Relaxed structures from a DFT study of the reaction O-H* + HfCl4 → O-HfCl3* + HCl (first ligand exchange) on amorphous Ta2O5 with 4.7 OH per nm²

They can include metastable forms, forms that only their symmetry keeps from distorting, and reference structures, such as a clean host or a free molecule. Many lattices were held, and may come from another functional. Learned potentials proposed many of the starting structures, and made any amorphous part.

A slab (4 Cl, 12 H, 1 Hf, 66 O and 24 Ta atoms), relaxed in r2SCAN+rVV10 with the first 49 atoms held:
107
Lattice="11.1278 0 0 -0.443 11.4116 0 0 0 27.5" pbc="T T F"
H 3.724 9.519 6
H 2.882 7.387 6.176
O 2.842 9.295 6.318
O 2.924 6.495 6.567
H 0.595 9.244 6.573
H 1.854 0.684 7.546
O 0.745 9.534 7.479
H 6.773 5.905 7.679
O 9.882 7.999 7.74
O 7.698 6.181 7.752
O 4.599 10.291 7.785
O 2.536 0.328 8.125
O 4.84 5.154 8.054
Ta 2.679 9.712 8.248
Ta 3.183 6.081 8.387
O 7.596 0.341 8.471
O 9.711 10.951 8.577
H 5.228 4.593 8.747
O 1.61 5.16 8.701
O 10.525 2.332 8.774
O 10.202 5.142 8.752
Ta 9.133 6.652 8.841
O 3.209 7.957 8.753
Ta 5.841 0.005 9.033
O 1.934 2.64 8.963
Ta 10.502 9.309 9.037
O 4.866 1.625 9.154
Ta 9.224 1.087 9.33
Ta 0.371 3.85 9.551
O 7.918 2.576 9.663
O 1.227 9.525 9.707
Ta 3.028 1.444 9.814
O 8.508 8.423 9.819
O 3.427 10.754 9.916
O -0.254 7.551 10.129
O 3.652 5.793 10.381
O 8.093 5.995 10.474
O 5.946 4.169 10.618
O 5.814 10.594 10.649
Ta 7.89 4.029 10.814
O 9.86 3.814 10.904
O 9.649 0.663 11.041
O 5.704 8.032 10.97
O 10.435 9.963 11.014
O 1.763 1.004 11.234
O 3.557 2.826 11.165
O 1.224 3.877 11.188
Ta 7.494 7.897 11.373
O 2.809 8.551 11.393
Ta 0.791 8.444 11.544
Ta 4.332 4.613 11.562
Ta 4.37 9.518 11.583
Ta -0.223 11.41 12.234
O 1.252 6.766 12.394
O 7.685 9.412 12.467
O 3.78 11.153 12.543
O -0.032 2.029 12.557
O 8.013 3.488 12.581
Ta 1.963 2.698 12.712
O 10.181 8.074 12.673
O 0.982 9.98 12.732
O 5.374 5.494 12.909
Ta 10.032 3.59 12.971
O 2.92 4.574 12.964
O 9.96 5.423 12.977
O 7.667 6.815 13
O 4.827 8.948 13.341
O 3.589 2.245 13.653
O 9.673 11.122 13.687
O 1.623 0.861 13.78
O 0.797 3.911 13.849
Ta 1.69 5.821 13.978
Ta 3.473 0.349 14.112
Ta 9.606 7.026 14.074
Ta 8.159 10.173 14.175
O 3.07 7.054 14.326
O 6.647 11.285 14.266
Ta 6.485 5.914 14.373
O 9.409 3.162 14.753
O 0.133 6.683 14.833
O 8.623 8.494 14.948
O 2.917 9.991 14.974
O 8.345 5.677 15.136
Ta 4.068 8.488 15.067
O 6.326 4.274 15.298
O 5.632 7.199 15.342
O 4.787 0.757 15.499
Ta 8.086 3.758 15.928
O 2.081 5.261 15.912
Ta 6.513 0.338 16.119
O 5.418 9.656 16.122
O 7.363 2.022 16.236
H 1.623 4.443 16.166
O 7.983 10.76 16.181
H 5.999 9.087 16.645
O 3.213 7.944 16.869
H 8.428 10.344 16.927
H 2.574 8.631 17.133
O 8.735 4.216 17.599
Cl 0.41 7.765 17.669
Cl 4.467 5.181 17.826
Hf 2.32 6.234 17.922
O 6.313 0.137 17.981
H 9.614 4.399 17.983
Cl 0.821 4.371 18.447
H 5.578 10.926 18.65
Cl 2.705 6.989 20.11

A slab (4 Cl, 12 H, 1 Hf, 66 O and 24 Ta atoms), relaxed in r2SCAN+rVV10 with the first 49 atoms held:
107
Lattice="11.1278 0 0 -0.443 11.4116 0 0 0 27.5" pbc="T T F"
H 3.724 9.519 6
H 2.882 7.387 6.176
O 2.842 9.295 6.318
O 2.924 6.495 6.567
H 0.595 9.244 6.573
H 1.854 0.684 7.546
O 0.745 9.534 7.479
H 6.773 5.905 7.679
O 9.882 7.999 7.74
O 7.698 6.181 7.752
O 4.599 10.291 7.785
O 2.536 0.328 8.125
O 4.84 5.154 8.054
Ta 2.679 9.712 8.248
Ta 3.183 6.081 8.387
O 7.596 0.341 8.471
O 9.711 10.951 8.577
H 5.228 4.593 8.747
O 1.61 5.16 8.701
O 10.525 2.332 8.774
O 10.202 5.142 8.752
Ta 9.133 6.652 8.841
O 3.209 7.957 8.753
Ta 5.841 0.005 9.033
O 1.934 2.64 8.963
Ta 10.502 9.309 9.037
O 4.866 1.625 9.154
Ta 9.224 1.087 9.33
Ta 0.371 3.85 9.551
O 7.918 2.576 9.663
O 1.227 9.525 9.707
Ta 3.028 1.444 9.814
O 8.508 8.423 9.819
O 3.427 10.754 9.916
O -0.254 7.551 10.129
O 3.652 5.793 10.381
O 8.093 5.995 10.474
O 5.946 4.169 10.618
O 5.814 10.594 10.649
Ta 7.89 4.029 10.814
O 9.86 3.814 10.904
O 9.649 0.663 11.041
O 5.704 8.032 10.97
O 10.435 9.963 11.014
O 1.763 1.004 11.234
O 3.557 2.826 11.165
O 1.224 3.877 11.188
Ta 7.494 7.897 11.373
O 2.809 8.551 11.393
Ta 0.815 8.474 11.523
Ta 4.341 4.615 11.554
Ta 4.385 9.509 11.626
Ta 0.207 0.011 12.234
O 1.225 6.724 12.307
O -0.051 2.04 12.542
O 7.722 9.403 12.465
O 3.759 11.179 12.529
O 8.02 3.536 12.598
Ta 1.962 2.685 12.705
O 0.997 10.005 12.719
O 10.267 8.096 12.752
O 5.394 5.514 12.888
Ta 10.047 3.598 12.986
O 2.94 4.562 12.956
O 10.039 5.445 13.016
O 7.726 6.829 13.002
O 4.803 8.949 13.349
O 3.553 2.236 13.68
O 9.644 11.142 13.674
O 1.579 0.869 13.76
O 0.818 3.902 13.851
Ta 1.71 5.838 13.866
Ta 3.419 0.314 14.096
Ta 9.683 7.023 14.118
O 3.074 7.063 14.161
Ta 8.167 10.148 14.186
O 6.597 11.178 14.25
Ta 6.502 5.962 14.344
O 9.419 3.17 14.756
O 0.225 6.688 14.948
O 8.649 8.47 14.962
O 2.87 9.979 14.95
O 8.357 5.672 15.129
Ta 3.972 8.459 15.153
O 6.282 4.332 15.303
O 5.632 7.224 15.318
O 4.739 0.729 15.478
O 2.318 5.188 15.833
Ta 8.026 3.752 15.88
H 1.944 4.31 16.008
Ta 6.465 0.313 16.078
O 7.3 2.007 16.111
O 5.332 9.641 16.185
O 7.931 10.746 16.173
H 6.016 9.073 16.565
Cl 0.058 10.858 16.582
O 3.075 7.757 16.671
H 8.545 10.568 16.896
H 0.351 9.753 17.213
Hf 1.955 6.382 17.518
O 8.495 4.175 17.619
H 9.403 4.367 17.944
Cl 0.396 4.478 17.95
O 6.301 0.2 17.961
Cl 0.288 7.909 18.299
H 5.567 10.937 18.578
Cl 3.416 5.861 19.238

A slab (4 Cl, 12 H, 1 Hf, 66 O and 24 Ta atoms), relaxed in r2SCAN+rVV10 with the first 49 atoms held:
107
Lattice="11.1278 0 0 -0.443 11.4116 0 0 0 27.5" pbc="T T F"
H 3.724 9.519 6
H 2.882 7.387 6.176
O 2.842 9.295 6.318
O 2.924 6.495 6.567
H 0.595 9.244 6.573
H 1.854 0.684 7.546
O 0.745 9.534 7.479
H 6.773 5.905 7.679
O 9.882 7.999 7.74
O 7.698 6.181 7.752
O 4.599 10.291 7.785
O 2.536 0.328 8.125
O 4.84 5.154 8.054
Ta 2.679 9.712 8.248
Ta 3.183 6.081 8.387
O 7.596 0.341 8.471
O 9.711 10.951 8.577
H 5.228 4.593 8.747
O 1.61 5.16 8.701
O 10.525 2.332 8.774
O 10.202 5.142 8.752
Ta 9.133 6.652 8.841
O 3.209 7.957 8.753
Ta 5.841 0.005 9.033
O 1.934 2.64 8.963
Ta 10.502 9.309 9.037
O 4.866 1.625 9.154
Ta 9.224 1.087 9.33
Ta 0.371 3.85 9.551
O 7.918 2.576 9.663
O 1.227 9.525 9.707
Ta 3.028 1.444 9.814
O 8.508 8.423 9.819
O 3.427 10.754 9.916
O -0.254 7.551 10.129
O 3.652 5.793 10.381
O 8.093 5.995 10.474
O 5.946 4.169 10.618
O 5.814 10.594 10.649
Ta 7.89 4.029 10.814
O 9.86 3.814 10.904
O 9.649 0.663 11.041
O 5.704 8.032 10.97
O 10.435 9.963 11.014
O 1.763 1.004 11.234
O 3.557 2.826 11.165
O 1.224 3.877 11.188
Ta 7.494 7.897 11.373
O 2.809 8.551 11.393
Ta 4.338 4.6 11.543
Ta 0.804 8.481 11.547
Ta 4.376 9.524 11.564
Ta 0.207 0.013 12.245
O 1.297 6.816 12.541
O 7.675 9.394 12.485
O 3.817 11.189 12.508
O -0.059 2.028 12.595
O 7.966 3.574 12.591
Ta 1.934 2.702 12.726
O 1.02 10.006 12.697
O 5.414 5.487 12.847
O 10.287 8.067 12.765
O 2.949 4.637 13.017
O 10.017 5.422 13.049
O 7.745 6.814 13.011
Ta 9.978 3.574 13.058
O 4.858 8.934 13.276
O 3.565 2.294 13.669
O 9.702 11.006 13.668
O 1.646 0.861 13.758
O 0.809 3.918 13.858
Ta 1.741 5.807 14.014
Ta 3.522 0.368 14.082
Ta 9.587 7.027 14.11
O 7.344 0.236 14.175
Ta 8.11 10.194 14.198
Ta 6.559 5.804 14.311
O 3.025 7.123 14.585
O 9.275 3.123 14.725
O 3.027 10.02 14.914
O 8.685 8.503 14.975
O 0.083 6.549 15.095
Ta 4.204 8.528 15.068
O 6.396 4.122 15.186
O 8.366 5.671 15.185
O 5.635 7.027 15.258
O 4.931 0.795 15.368
O 6.108 9.604 15.402
Ta 6.659 0.404 16.018
Ta 8.047 3.794 16.116
O 1.947 5.268 16.055
O 8.189 10.934 16.15
H 6.454 9.096 16.152
H 2.77 4.996 16.477
O 7.411 2.05 16.561
H 8.514 10.415 16.895
O 4.297 8.673 17.01
Cl 10.444 3.964 17.173
Hf 0.46 6.254 17.22
Cl 1.234 8.521 17.187
H 3.44 8.602 17.467
O 7.629 4.618 17.745
H 5.228 10.181 17.738
O 5.726 11.019 17.652
Cl 9.477 7.088 18.028
H 8.149 5.269 18.243
Cl 1.702 5.648 19.111

A slab (4 Cl, 12 H, 1 Hf, 66 O and 24 Ta atoms), relaxed in r2SCAN+rVV10 with the first 49 atoms held:
107
Lattice="11.1278 0 0 -0.443 11.4116 0 0 0 27.5" pbc="T T F"
H 3.724 9.519 6
H 2.882 7.387 6.176
O 2.842 9.295 6.318
O 2.924 6.495 6.567
H 0.595 9.244 6.573
H 1.854 0.684 7.546
O 0.745 9.534 7.479
H 6.773 5.905 7.679
O 9.882 7.999 7.74
O 7.698 6.181 7.752
O 4.599 10.291 7.785
O 2.536 0.328 8.125
O 4.84 5.154 8.054
Ta 2.679 9.712 8.248
Ta 3.183 6.081 8.387
O 7.596 0.341 8.471
O 9.711 10.951 8.577
H 5.228 4.593 8.747
O 1.61 5.16 8.701
O 10.525 2.332 8.774
O 10.202 5.142 8.752
Ta 9.133 6.652 8.841
O 3.209 7.957 8.753
Ta 5.841 0.005 9.033
O 1.934 2.64 8.963
Ta 10.502 9.309 9.037
O 4.866 1.625 9.154
Ta 9.224 1.087 9.33
Ta 0.371 3.85 9.551
O 7.918 2.576 9.663
O 1.227 9.525 9.707
Ta 3.028 1.444 9.814
O 8.508 8.423 9.819
O 3.427 10.754 9.916
O -0.254 7.551 10.129
O 3.652 5.793 10.381
O 8.093 5.995 10.474
O 5.946 4.169 10.618
O 5.814 10.594 10.649
Ta 7.89 4.029 10.814
O 9.86 3.814 10.904
O 9.649 0.663 11.041
O 5.704 8.032 10.97
O 10.435 9.963 11.014
O 1.763 1.004 11.234
O 3.557 2.826 11.165
O 1.224 3.877 11.188
Ta 7.494 7.897 11.373
O 2.809 8.551 11.393
Ta 4.338 4.6 11.542
Ta 0.804 8.481 11.548
Ta 4.376 9.522 11.565
Ta 0.207 0.013 12.244
O 1.299 6.816 12.544
O 7.674 9.395 12.486
O 3.817 11.186 12.511
O -0.06 2.028 12.596
O 7.966 3.574 12.591
Ta 1.934 2.701 12.726
O 1.021 10.007 12.697
O 5.413 5.495 12.841
O 10.288 8.067 12.766
O 2.95 4.636 13.019
O 10.019 5.422 13.05
O 7.748 6.814 13.009
Ta 9.978 3.574 13.06
O 4.856 8.929 13.277
O 3.565 2.292 13.669
O 9.702 11.006 13.667
O 1.646 0.86 13.759
O 0.81 3.918 13.858
Ta 1.742 5.806 14.016
Ta 3.523 0.367 14.085
Ta 9.589 7.028 14.111
O 7.346 0.241 14.176
Ta 8.109 10.196 14.197
Ta 6.56 5.804 14.305
O 3.024 7.12 14.593
O 9.274 3.129 14.727
O 3.032 10.02 14.922
O 8.687 8.505 14.974
O 0.083 6.548 15.098
Ta 4.207 8.525 15.072
O 6.397 4.116 15.166
O 8.364 5.674 15.183
O 5.638 7.026 15.254
O 4.932 0.798 15.369
O 6.112 9.605 15.399
Ta 6.66 0.408 16.019
Ta 8.039 3.799 16.116
O 1.94 5.258 16.056
H 6.458 9.098 16.15
O 8.191 10.94 16.149
H 2.759 4.976 16.479
O 7.407 2.055 16.569
H 8.52 10.424 16.894
O 4.322 8.657 17.014
Cl 10.419 3.966 17.194
Hf 0.457 6.245 17.223
Cl 1.253 8.503 17.201
H 3.471 8.575 17.48
O 7.592 4.649 17.724
H 5.234 10.176 17.731
O 5.727 11.017 17.65
Cl 9.474 7.101 18.018
H 8.078 5.343 18.198
Cl 1.698 5.616 19.109

A slab (4 Cl, 12 H, 1 Hf, 66 O and 24 Ta atoms), relaxed in r2SCAN+rVV10 with the first 49 atoms held:
107
Lattice="11.1278 0 0 -0.443 11.4116 0 0 0 27.5" pbc="T T F"
H 3.724 9.519 6
H 2.882 7.387 6.176
O 2.842 9.295 6.318
O 2.924 6.495 6.567
H 0.595 9.244 6.573
H 1.854 0.684 7.546
O 0.745 9.534 7.479
H 6.773 5.905 7.679
O 9.882 7.999 7.74
O 7.698 6.181 7.752
O 4.599 10.291 7.785
O 2.536 0.328 8.125
O 4.84 5.154 8.054
Ta 2.679 9.712 8.248
Ta 3.183 6.081 8.387
O 7.596 0.341 8.471
O 9.711 10.951 8.577
H 5.228 4.593 8.747
O 1.61 5.16 8.701
O 10.525 2.332 8.774
O 10.202 5.142 8.752
Ta 9.133 6.652 8.841
O 3.209 7.957 8.753
Ta 5.841 0.005 9.033
O 1.934 2.64 8.963
Ta 10.502 9.309 9.037
O 4.866 1.625 9.154
Ta 9.224 1.087 9.33
Ta 0.371 3.85 9.551
O 7.918 2.576 9.663
O 1.227 9.525 9.707
Ta 3.028 1.444 9.814
O 8.508 8.423 9.819
O 3.427 10.754 9.916
O -0.254 7.551 10.129
O 3.652 5.793 10.381
O 8.093 5.995 10.474
O 5.946 4.169 10.618
O 5.814 10.594 10.649
Ta 7.89 4.029 10.814
O 9.86 3.814 10.904
O 9.649 0.663 11.041
O 5.704 8.032 10.97
O 10.435 9.963 11.014
O 1.763 1.004 11.234
O 3.557 2.826 11.165
O 1.224 3.877 11.188
Ta 7.494 7.897 11.373
O 2.809 8.551 11.393
Ta 4.333 4.616 11.558
Ta 0.79 8.44 11.569
Ta 4.338 9.57 11.588
Ta 0.21 0.005 12.224
O 7.75 9.392 12.446
O -0.038 2.053 12.506
O 1.25 6.781 12.464
O 8.017 3.512 12.593
Ta 1.964 2.678 12.697
O 0.991 9.986 12.721
O 3.655 11.046 12.69
O 10.228 8.108 12.777
O 5.384 5.5 12.899
Ta 10.05 3.597 12.966
O 2.949 4.535 12.976
O 9.963 5.441 12.954
O 7.692 6.774 12.985
O 4.928 8.959 13.335
O 9.657 11.162 13.641
O 1.571 0.879 13.717
O 3.58 2.193 13.704
O 0.816 3.908 13.836
Ta 1.732 5.778 14.026
Ta 9.646 6.984 14.107
O 3.158 7.068 14.178
Ta 8.24 10.084 14.19
O 6.706 11.127 14.242
Ta 3.372 0.372 14.272
Ta 6.532 5.871 14.338
O 9.47 3.123 14.739
O 0.134 6.5 14.929
O 8.459 8.338 14.921
Ta 4.203 8.389 14.973
O 8.36 5.6 15.142
O 6.328 4.186 15.202
O 2.978 9.911 15.159
O 4.926 0.701 15.442
O 5.643 7.073 15.402
Cl -0.04 9.503 15.733
Ta 8.066 3.679 15.855
O 2.369 5.399 15.876
Ta 6.594 0.229 16.098
O 7.441 1.939 16.163
O 5.463 9.569 16.171
O 8.08 10.71 16.174
H 1.823 4.84 16.443
Cl 2.195 0.701 16.64
H 2.75 6.971 16.667
O 3.071 7.912 16.69
H 5.981 9.051 16.8
H 8.593 10.348 16.906
Hf 1.954 9.594 17.105
O 8.567 4.145 17.604
O 6.453 0.106 17.975
H 8.505 3.643 18.422
H 5.282 11.099 18.472
Cl 0.64 8.452 18.71
Cl 3.402 10.276 18.908

A slab (4 Cl, 12 H, 1 Hf, 66 O and 24 Ta atoms), relaxed in r2SCAN+rVV10 with the first 49 atoms held:
107
Lattice="11.1278 0 0 -0.443 11.4116 0 0 0 27.5" pbc="T T F"
H 3.724 9.519 6
H 2.882 7.387 6.176
O 2.842 9.295 6.318
O 2.924 6.495 6.567
H 0.595 9.244 6.573
H 1.854 0.684 7.546
O 0.745 9.534 7.479
H 6.773 5.905 7.679
O 9.882 7.999 7.74
O 7.698 6.181 7.752
O 4.599 10.292 7.785
O 2.536 0.328 8.125
O 4.84 5.154 8.054
Ta 2.679 9.712 8.248
Ta 3.183 6.081 8.387
O 7.596 0.341 8.471
O 9.711 10.951 8.577
H 5.228 4.592 8.747
O 1.61 5.16 8.701
O 10.525 2.332 8.774
O 10.202 5.142 8.752
Ta 9.133 6.652 8.841
O 3.209 7.957 8.753
Ta 5.841 0.005 9.033
O 1.934 2.64 8.963
Ta 10.502 9.309 9.037
O 4.866 1.625 9.154
Ta 9.224 1.087 9.33
Ta 0.372 3.85 9.551
O 7.918 2.576 9.663
O 1.227 9.526 9.707
Ta 3.028 1.444 9.814
O 8.508 8.423 9.819
O 3.427 10.754 9.916
O -0.254 7.551 10.128
O 3.652 5.792 10.381
O 8.093 5.994 10.474
O 5.946 4.169 10.618
O 5.814 10.594 10.649
Ta 7.89 4.029 10.814
O 9.86 3.814 10.904
O 9.649 0.663 11.041
O 5.704 8.032 10.97
O 10.435 9.963 11.014
O 1.763 1.004 11.234
O 3.557 2.826 11.165
O 1.224 3.877 11.188
Ta 7.494 7.897 11.373
O 2.809 8.551 11.393
Ta 4.337 4.6 11.543
Ta 0.804 8.481 11.548
Ta 4.376 9.523 11.564
Ta 0.207 0.013 12.244
O 1.3 6.817 12.545
O 7.673 9.395 12.485
O 3.816 11.185 12.511
O -0.06 2.029 12.596
O 7.966 3.576 12.593
Ta 1.934 2.702 12.727
O 1.02 10.006 12.697
O 5.413 5.496 12.84
O 10.288 8.066 12.765
O 2.949 4.635 13.019
O 7.749 6.814 13.009
Ta 9.977 3.574 13.061
O 10.022 5.422 13.051
O 4.856 8.929 13.277
O 3.565 2.291 13.669
O 9.701 11.007 13.666
O 1.645 0.86 13.759
O 0.811 3.917 13.86
Ta 1.741 5.806 14.017
Ta 3.521 0.366 14.085
Ta 9.588 7.028 14.111
O 7.344 0.241 14.176
Ta 8.108 10.197 14.197
Ta 6.561 5.803 14.305
O 3.026 7.117 14.593
O 9.274 3.129 14.729
O 3.031 10.018 14.922
O 8.687 8.506 14.973
O 0.083 6.55 15.099
Ta 4.207 8.524 15.071
O 6.397 4.116 15.167
O 8.365 5.673 15.182
O 5.64 7.027 15.252
O 4.93 0.796 15.369
O 6.112 9.606 15.398
Ta 6.659 0.407 16.018
Ta 8.039 3.798 16.118
O 1.938 5.26 16.059
H 6.457 9.099 16.15
O 8.191 10.941 16.148
H 2.756 4.978 16.484
O 7.405 2.055 16.569
H 8.521 10.428 16.894
O 4.323 8.656 17.013
Cl 10.416 3.965 17.201
Hf 0.453 6.246 17.225
Cl 1.261 8.5 17.212
H 3.472 8.575 17.479
O 7.59 4.649 17.724
H 5.236 10.176 17.735
O 5.728 11.017 17.651
Cl 9.469 7.107 18.01
H 8.075 5.341 18.203
Cl 1.681 5.615 19.118

A slab (3 Cl, 11 H, 1 Hf, 66 O and 24 Ta atoms), relaxed in r2SCAN+rVV10 with the first 49 atoms held:
105
Lattice="11.1278 0 0 -0.443 11.4116 0 0 0 27.5" pbc="T T F"
H 3.724 9.519 6
H 2.882 7.387 6.176
O 2.842 9.295 6.318
O 2.924 6.495 6.567
H 0.595 9.244 6.573
H 1.854 0.684 7.546
O 0.745 9.534 7.479
H 6.773 5.905 7.679
O 9.882 7.999 7.74
O 7.698 6.181 7.752
O 4.599 10.291 7.785
O 2.536 0.328 8.125
O 4.84 5.154 8.054
Ta 2.679 9.712 8.248
Ta 3.183 6.081 8.387
O 7.596 0.341 8.471
O 9.711 10.951 8.577
H 5.228 4.593 8.747
O 1.61 5.16 8.701
O 10.525 2.332 8.774
O 10.202 5.142 8.752
Ta 9.133 6.652 8.841
O 3.209 7.957 8.753
Ta 5.841 0.005 9.033
O 1.934 2.64 8.963
Ta 10.502 9.309 9.037
O 4.866 1.625 9.154
Ta 9.224 1.087 9.33
Ta 0.371 3.85 9.551
O 7.918 2.576 9.663
O 1.227 9.525 9.707
Ta 3.028 1.444 9.814
O 8.508 8.423 9.819
O 3.427 10.754 9.916
O -0.254 7.551 10.129
O 3.652 5.793 10.381
O 8.093 5.995 10.474
O 5.946 4.169 10.618
O 5.814 10.594 10.649
Ta 7.89 4.029 10.814
O 9.86 3.814 10.904
O 9.649 0.663 11.041
O 5.704 8.032 10.97
O 10.435 9.963 11.014
O 1.763 1.004 11.234
O 3.557 2.826 11.165
O 1.224 3.877 11.188
Ta 7.494 7.897 11.373
O 2.809 8.551 11.393
Ta 4.33 4.619 11.561
Ta 0.79 8.422 11.562
Ta 4.37 9.523 11.567
Ta -0.234 11.406 12.236
O 1.253 6.773 12.446
O -0.038 2.036 12.541
O 7.712 9.398 12.46
O 3.778 11.146 12.532
O 8.002 3.501 12.588
Ta 1.951 2.714 12.706
O 10.215 8.067 12.72
O 0.982 9.987 12.723
O 5.356 5.566 12.876
Ta 10.027 3.575 12.99
O 2.925 4.575 12.968
O 9.966 5.414 12.974
O 7.689 6.804 12.991
O 4.898 8.966 13.335
O 3.594 2.244 13.642
O 9.65 11.132 13.686
O 1.604 0.885 13.781
O 0.793 3.916 13.85
Ta 3.453 0.371 14.086
Ta 1.739 5.814 14.051
Ta 9.635 6.981 14.088
Ta 8.157 10.141 14.192
Ta 6.51 5.908 14.329
O 3.093 7.124 14.271
O 6.567 11.136 14.267
O 9.392 3.099 14.748
O 0.138 6.621 14.925
O 8.631 8.45 14.919
O 2.779 9.983 14.923
Ta 4.017 8.609 14.993
O 6.268 4.192 15.134
O 8.314 5.606 15.116
O 5.744 7.18 15.406
O 4.727 0.67 15.514
Ta 7.95 3.632 15.839
O 2.355 5.31 15.862
Ta 6.446 0.163 16.143
O 7.273 1.892 16.139
O 7.943 10.67 16.195
O 5.297 9.521 16.255
H 1.865 4.715 16.44
H 3.174 6.785 16.679
O 3.599 7.669 16.801
H 8.184 10.031 16.891
O 8.527 4.104 17.549
Hf 5.568 7.879 17.559
Cl 7.927 8.114 17.948
O 6.282 0.094 18.009
H 8.117 4.75 18.141
Cl 5.556 5.559 18.151
H 5.598 10.866 18.697
Cl 4.855 8.925 19.553

A slab (3 Cl, 11 H, 1 Hf, 66 O and 24 Ta atoms), relaxed in r2SCAN+rVV10 with the first 49 atoms held:
105
Lattice="11.1278 0 0 -0.443 11.4116 0 0 0 27.5" pbc="T T F"
H 3.724 9.519 6
H 2.882 7.387 6.176
O 2.842 9.295 6.318
O 2.924 6.495 6.567
H 0.595 9.244 6.573
H 1.854 0.684 7.546
O 0.745 9.534 7.479
H 6.773 5.905 7.679
O 9.882 7.999 7.74
O 7.698 6.181 7.752
O 4.599 10.291 7.785
O 2.536 0.328 8.125
O 4.84 5.154 8.054
Ta 2.679 9.712 8.248
Ta 3.183 6.081 8.387
O 7.596 0.341 8.471
O 9.711 10.951 8.577
H 5.228 4.593 8.747
O 1.61 5.16 8.701
O 10.525 2.332 8.774
O 10.202 5.142 8.752
Ta 9.133 6.652 8.841
O 3.209 7.957 8.753
Ta 5.841 0.005 9.033
O 1.934 2.64 8.963
Ta 10.502 9.309 9.037
O 4.866 1.625 9.154
Ta 9.224 1.087 9.33
Ta 0.371 3.85 9.551
O 7.918 2.576 9.663
O 1.227 9.525 9.707
Ta 3.028 1.444 9.814
O 8.508 8.423 9.819
O 3.427 10.754 9.916
O -0.254 7.551 10.129
O 3.652 5.793 10.381
O 8.093 5.995 10.474
O 5.946 4.169 10.618
O 5.814 10.594 10.649
Ta 7.89 4.029 10.814
O 9.86 3.814 10.904
O 9.649 0.663 11.041
O 5.704 8.032 10.97
O 10.435 9.963 11.014
O 1.763 1.004 11.234
O 3.557 2.826 11.165
O 1.224 3.877 11.188
Ta 7.494 7.897 11.373
O 2.809 8.551 11.393
Ta 4.35 4.612 11.547
Ta 0.809 8.477 11.518
Ta 4.382 9.509 11.626
Ta 0.216 0.006 12.239
O 1.188 6.73 12.302
O 7.688 9.421 12.454
O 3.812 11.202 12.523
O -0.062 2.024 12.576
O 8 3.545 12.59
Ta 1.952 2.682 12.699
O 10.202 8.08 12.724
O 0.974 9.978 12.734
O 2.934 4.577 12.943
O 5.386 5.508 12.894
O 7.707 6.827 13.01
Ta 9.998 3.56 13.053
O 10.071 5.424 13.15
O 4.753 8.927 13.36
O 1.639 0.858 13.749
O 3.571 2.291 13.672
O 9.677 11.119 13.696
Ta 1.695 5.797 13.824
O 0.826 3.871 13.854
Ta 3.508 0.381 14.095
Ta 9.649 7.054 14.133
O 3.036 7.025 14.187
Ta 8.15 10.178 14.16
O 6.639 11.282 14.253
Ta 6.483 5.959 14.362
O 9.345 3.159 14.754
O 8.575 8.487 14.932
O 2.886 10.044 14.929
O 0.242 6.86 14.984
O 6.375 4.276 15.239
O 8.32 5.761 15.193
Ta 3.92 8.477 15.162
O 5.536 7.17 15.348
O 4.816 0.797 15.486
O 2.036 5.234 15.847
Ta 6.547 0.395 16.102
Ta 8.068 3.88 16.058
H 1.616 4.386 16.056
O 5.313 9.636 16.145
O 7.412 2.052 16.222
O 7.951 10.723 16.175
H 6.02 9.06 16.468
O 2.791 7.894 16.606
H 8.408 10.298 16.91
Hf 1.214 6.817 16.989
Cl 10.402 4.599 17.104
Cl 10.676 8.442 17.558
O 7.626 4.335 17.832
O 6.326 0.154 17.969
H 8.231 4.574 18.54
H 5.491 10.853 18.479
Cl 1.784 5.985 19.097
